Relaxed structures: P21/m HfS3(001) on P63/mmc InSe(0001)

4 cells of HfS3(001) on 5 of InSe(0001), with [010] along [1-100]; the film is strained by −1.2% and −2.9% in the plane and +1.7% along its normal. The learned potential PET-MAD placed the film on the substrate, for up to three pairs of terminations. DFT then relaxed up to 6 Å on each side of the interface, with the rest of the substrate held and the rest of the film rigid, and the same atoms of each slab alone.

The interface (24 Hf, 30 In, 72 S and 30 Se atoms), relaxed in r2SCAN+rVV10:
156
Lattice="0 6.9726 0 -10.0641 -3.4863 0 0 0 64" pbc="T T F"
Se -10.058 -1.156 7.257
Se -6.032 -1.156 7.257
Se -8.045 2.33 7.257
Se -4.019 2.33 7.257
Se -2.006 5.816 7.257
In -8.045 -2.317 8.526
In -10.058 1.17 8.526
In -6.033 1.17 8.526
In -2.007 1.17 8.526
In -4.02 4.656 8.526
In -8.051 -2.324 11.324
In -6.038 1.162 11.324
In -2.013 1.162 11.324
In -4.026 4.648 11.324
In 0 4.648 11.324
Se -6.038 -1.162 12.592
Se -8.051 2.324 12.592
Se -4.026 2.324 12.592
Se 0 2.324 12.592
Se -2.013 5.811 12.592
Se -8.051 -2.324 15.721
Se -6.038 1.162 15.721
Se -2.013 1.162 15.721
Se -4.026 4.648 15.721
Se 0 4.648 15.721
In -6.038 -1.162 16.988
In -8.051 2.324 16.988
In -4.026 2.324 16.988
In 0 2.324 16.988
In -2.013 5.811 16.988
In -6.038 -1.162 19.779
In -8.051 2.324 19.779
In -4.026 2.324 19.779
In 0 2.324 19.779
In -2.013 5.811 19.779
Se -8.051 -2.324 21.047
Se -6.038 1.162 21.047
Se -2.013 1.162 21.047
Se -4.026 4.648 21.047
Se 0 4.648 21.047
Se -6.038 -1.162 24.176
Se -8.051 2.324 24.176
Se -4.026 2.324 24.176
Se 0 2.324 24.176
Se -2.013 5.811 24.176
In -8.052 -2.325 25.44
In -6.038 1.163 25.443
In -2.014 1.163 25.439
In -4.026 4.647 25.443
In 0 4.649 25.438
In -8.058 -2.334 28.225
In -6.041 1.166 28.232
In -2.02 1.162 28.224
In -4.028 4.637 28.23
In 0 4.645 28.221
Se -6.045 -1.165 29.481
Se -8.06 2.321 29.497
Se -4.025 2.32 29.506
Se -0.004 2.323 29.483
Se -2.012 5.809 29.481
S -7.264 0.586 32.668
S -5.183 0.59 32.665
S -2.23 0.602 32.666
S -0.15 0.582 32.668
S -7.263 4.088 32.667
S -5.183 4.08 32.665
S -2.232 4.073 32.669
S -0.151 4.09 32.665
Hf -6.223 2.336 34.247
Hf -1.185 2.337 34.249
Hf -6.22 -1.15 34.252
Hf -1.196 5.823 34.251
S -8.736 -1.149 35.161
S -3.707 -1.149 35.161
S -8.739 2.337 35.16
S -3.705 2.337 35.16
S -6.222 0.596 36.137
S -1.19 0.594 36.137
S -6.222 4.078 36.137
S -1.189 4.079 36.137
Hf -8.737 -2.894 37.047
Hf -8.737 0.593 37.047
Hf -3.705 0.593 37.047
Hf -3.705 4.079 37.047
S -7.702 -1.162 38.633
S -9.779 -1.132 38.63
S -4.747 -1.132 38.63
S -7.702 2.325 38.633
S -2.67 2.325 38.633
S -9.779 2.354 38.63
S -4.747 2.354 38.63
S -2.67 5.811 38.633
S -8.433 -2.888 41.746
S -8.433 0.598 41.746
S -6.358 0.58 41.734
S -3.401 0.598 41.746
S -1.325 0.58 41.734
S -6.358 4.067 41.734
S -3.401 4.084 41.746
S -1.325 4.067 41.734
Hf -7.39 -1.153 43.326
Hf -7.39 2.333 43.326
Hf -2.358 2.333 43.326
Hf -2.358 5.819 43.326
S -9.904 -1.15 44.234
S -4.872 -1.15 44.234
S -9.904 2.336 44.234
S -4.872 2.336 44.234
S -7.386 0.59 45.207
S -2.354 0.59 45.207
S -7.386 4.076 45.207
S -2.354 4.076 45.207
Hf -9.901 -2.893 46.117
Hf -9.901 0.593 46.117
Hf -4.869 0.593 46.117
Hf -4.869 4.079 46.117
S -8.866 -1.162 47.703
S -3.834 -1.162 47.703
S -5.911 -1.132 47.7
S -8.866 2.325 47.703
S -3.834 2.325 47.703
S -5.911 2.354 47.7
S -0.879 2.354 47.7
S -0.879 5.84 47.7
S -9.597 -2.888 50.816
S -9.597 0.598 50.816
S -7.521 0.58 50.804
S -4.565 0.598 50.816
S -2.489 0.58 50.804
S -7.521 4.067 50.804
S -4.565 4.085 50.816
S -2.489 4.067 50.804
Hf -8.554 -1.153 52.396
Hf -3.522 -1.153 52.396
Hf -8.554 2.333 52.396
Hf -3.522 2.333 52.396
S -6.036 -1.154 53.296
S -6.036 2.332 53.296
S -1.004 2.332 53.296
S -1.004 5.819 53.296
S -8.552 -2.897 54.269
S -8.552 0.589 54.269
S -3.519 0.589 54.269
S -3.519 4.075 54.269
Hf -6.036 0.59 55.173
Hf -1.004 0.59 55.173
Hf -6.036 4.077 55.173
Hf -1.004 4.077 55.173
S -10.036 -1.161 56.762
S -5.004 -1.161 56.762
S -7.081 -1.145 56.752
S -10.036 2.325 56.762
S -7.081 2.341 56.752
S -5.004 2.325 56.762
S -2.049 2.341 56.752
S -2.049 5.827 56.752

The strained slab of P21/m HfS3(001) alone (24 Hf and 72 S atoms), relaxed in r2SCAN+rVV10:
96
Lattice="0 6.9726 0 -10.0641 -3.4863 0 0 0 38.4" pbc="T T F"
S -7.265 0.597 7.149
S -5.184 0.595 7.144
S -2.233 0.598 7.149
S -0.152 0.595 7.145
S -7.265 4.084 7.149
S -5.184 4.081 7.144
S -2.233 4.084 7.149
S -0.152 4.081 7.145
Hf -6.222 -1.147 8.73
Hf -6.222 2.339 8.73
Hf -1.19 2.339 8.73
Hf -1.19 5.825 8.73
S -8.738 -1.147 9.641
S -3.706 -1.147 9.641
S -8.738 2.339 9.641
S -3.706 2.339 9.641
S -6.222 0.596 10.616
S -1.19 0.596 10.616
S -6.222 4.082 10.616
S -1.19 4.082 10.616
Hf -8.738 -2.891 11.526
Hf -8.738 0.595 11.526
Hf -3.706 0.595 11.526
Hf -3.706 4.081 11.526
S -7.703 -1.16 13.112
S -9.78 -1.13 13.109
S -4.748 -1.13 13.109
S -7.703 2.327 13.112
S -2.671 2.327 13.112
S -9.78 2.356 13.109
S -4.748 2.356 13.109
S -2.671 5.813 13.112
S -8.434 -2.886 16.226
S -8.434 0.6 16.226
S -6.358 0.583 16.213
S -3.401 0.6 16.226
S -1.326 0.583 16.213
S -6.358 4.069 16.213
S -3.401 4.087 16.226
S -1.326 4.069 16.213
Hf -7.39 -1.151 17.805
Hf -7.39 2.335 17.805
Hf -2.358 2.335 17.805
Hf -2.358 5.822 17.805
S -9.905 -1.148 18.713
S -4.873 -1.148 18.713
S -9.905 2.338 18.713
S -4.873 2.338 18.713
S -7.387 0.592 19.686
S -2.355 0.592 19.686
S -7.387 4.078 19.686
S -2.355 4.078 19.686
Hf -9.902 -2.891 20.596
Hf -9.902 0.595 20.596
Hf -4.87 0.595 20.596
Hf -4.87 4.081 20.596
S -8.867 -1.16 22.182
S -3.834 -1.159 22.182
S -5.912 -1.13 22.179
S -8.867 2.327 22.182
S -3.834 2.327 22.182
S -5.912 2.356 22.179
S -0.88 2.356 22.179
S -0.88 5.843 22.179
S -9.597 -2.886 25.296
S -9.597 0.6 25.296
S -7.522 0.583 25.283
S -4.565 0.6 25.296
S -2.49 0.583 25.283
S -7.522 4.069 25.283
S -4.565 4.087 25.296
S -2.49 4.069 25.283
Hf -8.554 -1.151 26.875
Hf -3.522 -1.151 26.875
Hf -8.554 2.335 26.875
Hf -3.522 2.335 26.875
S -6.037 -1.152 27.776
S -6.037 2.334 27.776
S -1.004 2.334 27.776
S -1.004 5.821 27.776
S -8.552 -2.895 28.748
S -8.552 0.591 28.748
S -3.52 0.591 28.748
S -3.52 4.078 28.748
Hf -6.036 0.593 29.653
Hf -1.004 0.593 29.653
Hf -6.036 4.079 29.653
Hf -1.004 4.079 29.653
S -10.036 -1.159 31.241
S -5.004 -1.159 31.241
S -7.082 -1.143 31.231
S -10.036 2.327 31.241
S -7.082 2.343 31.231
S -5.004 2.327 31.241
S -2.05 2.343 31.231
S -2.05 5.829 31.231
